Relaxed structures: Im-3m Cr(111) on P63/mmc Ta2GaC(0001)

4 cells of Cr(111) on 7 of Ta2GaC(0001), with [1-10] along [5-4-10]; the film is strained by −1.8% and −1.8% in the plane and +2.0% along its normal. The learned potential PET-MAD placed the film on the substrate, for up to three pairs of terminations. DFT then relaxed up to 6 Å on each side of the interface, with the rest of the substrate held and the rest of the film rigid, and the same atoms of each slab alone.

The interface (C14Cr56Ga14Ta28), relaxed in r2SCAN+rVV10:
112
Lattice="-1.5483 8.0451 0 -6.1932 -5.3634 0 0 0 38.4" pbc="T T F"
Ga -6.191 -3.576 6.818
Ga -4.643 -0.894 6.818
Ga -1.546 -0.894 6.818
Ga -6.191 1.788 6.818
Ga -3.094 1.788 6.818
Ga -4.643 4.469 6.818
Ga -1.546 4.469 6.818
Ta -6.192 -1.783 8.943
Ta -3.095 -1.783 8.943
Ta -4.643 0.899 8.943
Ta -1.547 0.899 8.943
Ta -6.192 3.58 8.943
Ta -3.095 3.58 8.943
Ta -1.547 6.262 8.943
C -6.191 -5.36 10.179
C -4.643 -2.678 10.179
C -6.191 0.003 10.179
C -3.095 0.003 10.179
C -4.643 2.685 10.179
C -1.546 2.685 10.179
C -3.095 5.367 10.179
Ta -6.193 -3.571 11.436
Ta -4.645 -0.89 11.436
Ta -1.548 -0.89 11.436
Ta -6.193 1.792 11.436
Ta -3.097 1.792 11.436
Ta -4.645 4.474 11.436
Ta -1.548 4.474 11.436
Ga -6.193 -1.788 13.59
Ga -3.097 -1.788 13.59
Ga -4.645 0.894 13.59
Ga -1.548 0.894 13.59
Ga -6.193 3.576 13.59
Ga -3.097 3.576 13.59
Ga -1.548 6.257 13.59
Ta -4.656 -0.898 15.737
Ta -6.185 1.777 15.73
Ta -4.644 4.461 15.715
Ta -1.548 4.466 15.747
Ta -6.222 -3.596 15.769
Ta -1.55 -0.867 15.758
Ta -3.066 1.778 15.772
C -4.673 -2.724 16.944
C -3.113 5.402 16.948
C -6.193 -0.003 16.965
C -3.087 0.029 17.019
C -0.017 0.009 17.018
C -4.59 2.675 16.951
C -1.542 2.666 17.049
Ta -3.157 -1.801 18.134
Ta -6.178 -1.816 18.226
Ta -4.639 0.912 18.218
Ta -6.13 3.538 18.156
Ta -3.079 3.665 18.212
Ta -1.561 6.277 18.206
Ta -1.554 0.888 18.44
Cr -5.628 -3.881 20.325
Cr -2.062 -1.469 20.323
Cr -6.289 -0.082 20.291
Cr -3.312 2.344 20.322
Cr -4.711 4.377 20.777
Cr -3.876 0.189 20.864
Cr -0.988 3.049 20.898
Cr -1.51 7.182 20.902
Cr -4.684 -1.874 21.866
Cr -1.619 0.789 21.892
Cr -5.505 2.152 21.881
Cr -2.384 4.777 21.882
Cr -5.482 -4.09 22.732
Cr -2.359 -1.463 22.73
Cr -6.255 -0.102 22.708
Cr -3.187 2.561 22.729
Cr -3.935 0.334 23.569
Cr -0.843 3.025 23.573
Cr -4.709 4.366 23.561
Cr -1.607 7.05 23.573
Cr -4.706 -1.888 24.425
Cr -1.612 0.787 24.432
Cr -5.487 2.129 24.426
Cr -2.383 4.806 24.427
Cr -5.481 -4.126 25.295
Cr -2.384 -1.449 25.294
Cr -6.256 -0.106 25.291
Cr -3.163 2.574 25.294
Cr -3.935 0.338 26.137
Cr -0.838 3.02 26.137
Cr -4.709 4.361 26.137
Cr -1.612 7.042 26.137
Cr -4.709 -1.897 27.006
Cr -1.612 0.785 27.006
Cr -5.483 2.126 27.006
Cr -2.386 4.808 27.006
Cr -5.483 -4.131 27.875
Cr -2.386 -1.45 27.875
Cr -6.257 -0.109 27.875
Cr -3.16 2.573 27.875
Cr -3.935 0.338 28.745
Cr -0.838 3.02 28.745
Cr -4.709 4.361 28.745
Cr -1.612 7.042 28.745
Cr -4.709 -1.897 29.614
Cr -1.612 0.785 29.614
Cr -5.483 2.126 29.614
Cr -2.386 4.808 29.614
Cr -5.483 -4.131 30.483
Cr -2.386 -1.45 30.483
Cr -6.257 -0.109 30.483
Cr -3.16 2.573 30.483
Cr -3.935 0.338 31.352
Cr -0.838 3.02 31.352
Cr -4.709 4.361 31.352
Cr -1.612 7.042 31.352

The strained slab of Im-3m Cr(111) alone (Cr56), relaxed in r2SCAN+rVV10:
56
Lattice="-1.5483 8.0451 0 -6.1932 -5.3634 0 0 0 25.6" pbc="T T F"
Cr -6.202 -4.456 7.201
Cr -3.105 -1.774 7.201
Cr -6.976 -0.433 7.201
Cr -3.879 2.249 7.201
Cr -4.652 0.016 8.148
Cr -1.556 2.698 8.148
Cr -5.427 4.039 8.148
Cr -2.33 6.721 8.148
Cr -5.428 -2.223 8.857
Cr -2.332 0.459 8.857
Cr -6.202 1.8 8.857
Cr -3.106 4.482 8.857
Cr -6.202 -4.457 9.807
Cr -3.106 -1.776 9.807
Cr -6.976 -0.435 9.807
Cr -3.88 2.247 9.807
Cr -4.654 0.012 10.656
Cr -1.557 2.694 10.656
Cr -5.428 4.035 10.656
Cr -2.331 6.717 10.656
Cr -5.428 -2.222 11.513
Cr -2.331 0.46 11.513
Cr -6.202 1.801 11.513
Cr -3.105 4.483 11.513
Cr -6.202 -4.456 12.381
Cr -3.105 -1.774 12.381
Cr -6.976 -0.433 12.381
Cr -3.879 2.248 12.381
Cr -4.654 0.012 13.235
Cr -1.557 2.694 13.235
Cr -5.428 4.035 13.235
Cr -2.332 6.716 13.235
Cr -5.428 -2.223 14.104
Cr -2.332 0.459 14.104
Cr -6.202 1.8 14.104
Cr -3.106 4.482 14.104
Cr -6.202 -4.457 14.973
Cr -3.106 -1.776 14.973
Cr -6.976 -0.435 14.973
Cr -3.88 2.247 14.973
Cr -4.654 0.012 15.842
Cr -1.557 2.694 15.842
Cr -5.428 4.035 15.842
Cr -2.332 6.716 15.842
Cr -5.428 -2.223 16.711
Cr -2.332 0.459 16.711
Cr -6.202 1.8 16.711
Cr -3.106 4.482 16.711
Cr -6.202 -4.457 17.58
Cr -3.106 -1.776 17.58
Cr -6.976 -0.435 17.58
Cr -3.88 2.247 17.58
Cr -4.654 0.012 18.449
Cr -1.557 2.694 18.449
Cr -5.428 4.035 18.449
Cr -2.332 6.716 18.449

The interface (C14Cr56Ga14Ta28), relaxed in r2SCAN+rVV10:
112
Lattice="-1.5483 8.0451 0 -6.1932 -5.3634 0 0 0 38.4" pbc="T T F"
Ta -6.189 -3.574 7.148
Ta -4.641 -0.892 7.148
Ta -1.544 -0.892 7.148
Ta -6.189 1.79 7.148
Ta -3.093 1.79 7.148
Ta -4.641 4.471 7.148
Ta -1.544 4.471 7.148
C -4.64 -2.681 8.418
C -6.189 0.001 8.418
C -3.092 0.001 8.418
C -7.737 2.683 8.418
C -4.64 2.683 8.418
C -1.544 2.683 8.418
C -3.092 5.364 8.418
Ta -6.191 -1.786 9.658
Ta -3.095 -1.786 9.658
Ta -4.643 0.896 9.658
Ta -1.546 0.896 9.658
Ta -6.191 3.577 9.658
Ta -3.095 3.577 9.658
Ta -1.546 6.259 9.658
Ga -6.193 -3.576 11.789
Ga -4.645 -0.894 11.789
Ga -1.548 -0.894 11.789
Ga -6.193 1.788 11.789
Ga -3.097 1.788 11.789
Ga -4.645 4.47 11.789
Ga -1.548 4.47 11.789
Ta -6.174 -1.782 13.931
Ta -4.629 0.883 13.929
Ta -1.549 0.893 13.931
Ta -6.176 3.605 13.923
Ta -3.101 3.592 13.932
Ta -1.567 6.263 13.924
Ta -3.089 -1.777 13.988
C -6.191 -5.349 15.131
C -6.198 -0.013 15.13
C -4.626 2.675 15.137
C -1.543 2.682 15.124
C -4.631 -2.668 15.222
C -3.09 -0.016 15.229
C -3.118 5.37 15.225
Ta -6.192 1.772 16.305
Ta -1.566 4.431 16.347
Ta -6.215 -3.562 16.361
Ta -3.054 1.793 16.372
Ta -4.7 -0.886 16.479
Ta -1.508 -0.854 16.473
Ta -4.642 4.407 16.464
Ga -3.068 -1.813 18.49
Ga -6.674 0.249 18.499
Ga -4.67 2.038 18.494
Ga -7.21 2.938 18.495
Ga -5.549 -2.281 18.84
Ga -3 4.262 18.811
Ga -2.234 0.566 18.852
Cr -5.362 4.02 20.047
Cr -2.344 6.674 20.036
Cr -4.615 -0.086 20.054
Cr -1.513 2.658 20.051
Cr -3.806 2.194 20.837
Cr -6.182 -4.474 20.857
Cr -6.965 -0.508 20.869
Cr -3.074 -1.821 20.96
Cr -5.396 -2.274 21.713
Cr -2.299 0.417 21.707
Cr -6.167 1.753 21.666
Cr -3.067 4.438 21.704
Cr -4.623 -0.026 22.563
Cr -1.524 2.647 22.575
Cr -5.393 3.982 22.56
Cr -2.292 6.674 22.561
Cr -6.167 -4.503 23.418
Cr -3.071 -1.819 23.441
Cr -6.942 -0.479 23.421
Cr -3.846 2.203 23.414
Cr -5.394 -2.267 24.278
Cr -2.297 0.415 24.279
Cr -6.167 1.756 24.269
Cr -3.07 4.437 24.277
Cr -4.62 -0.03 25.139
Cr -1.523 2.649 25.138
Cr -5.393 3.99 25.138
Cr -2.296 6.674 25.139
Cr -6.167 -4.499 25.983
Cr -3.07 -1.817 25.983
Cr -6.941 -0.477 25.983
Cr -3.845 2.205 25.983
Cr -5.393 -2.264 26.852
Cr -2.296 0.417 26.852
Cr -6.167 1.758 26.852
Cr -3.07 4.44 26.852
Cr -4.619 -0.03 27.721
Cr -1.522 2.652 27.721
Cr -5.393 3.993 27.721
Cr -2.296 6.675 27.721
Cr -6.167 -4.499 28.59
Cr -3.07 -1.817 28.59
Cr -6.941 -0.477 28.59
Cr -3.845 2.205 28.59
Cr -5.393 -2.264 29.459
Cr -2.296 0.417 29.459
Cr -6.167 1.758 29.459
Cr -3.07 4.44 29.459
Cr -4.619 -0.03 30.328
Cr -1.522 2.652 30.328
Cr -5.393 3.993 30.328
Cr -2.296 6.675 30.328
Cr -6.167 -4.499 31.198
Cr -3.07 -1.817 31.198
Cr -6.941 -0.477 31.198
Cr -3.845 2.205 31.198
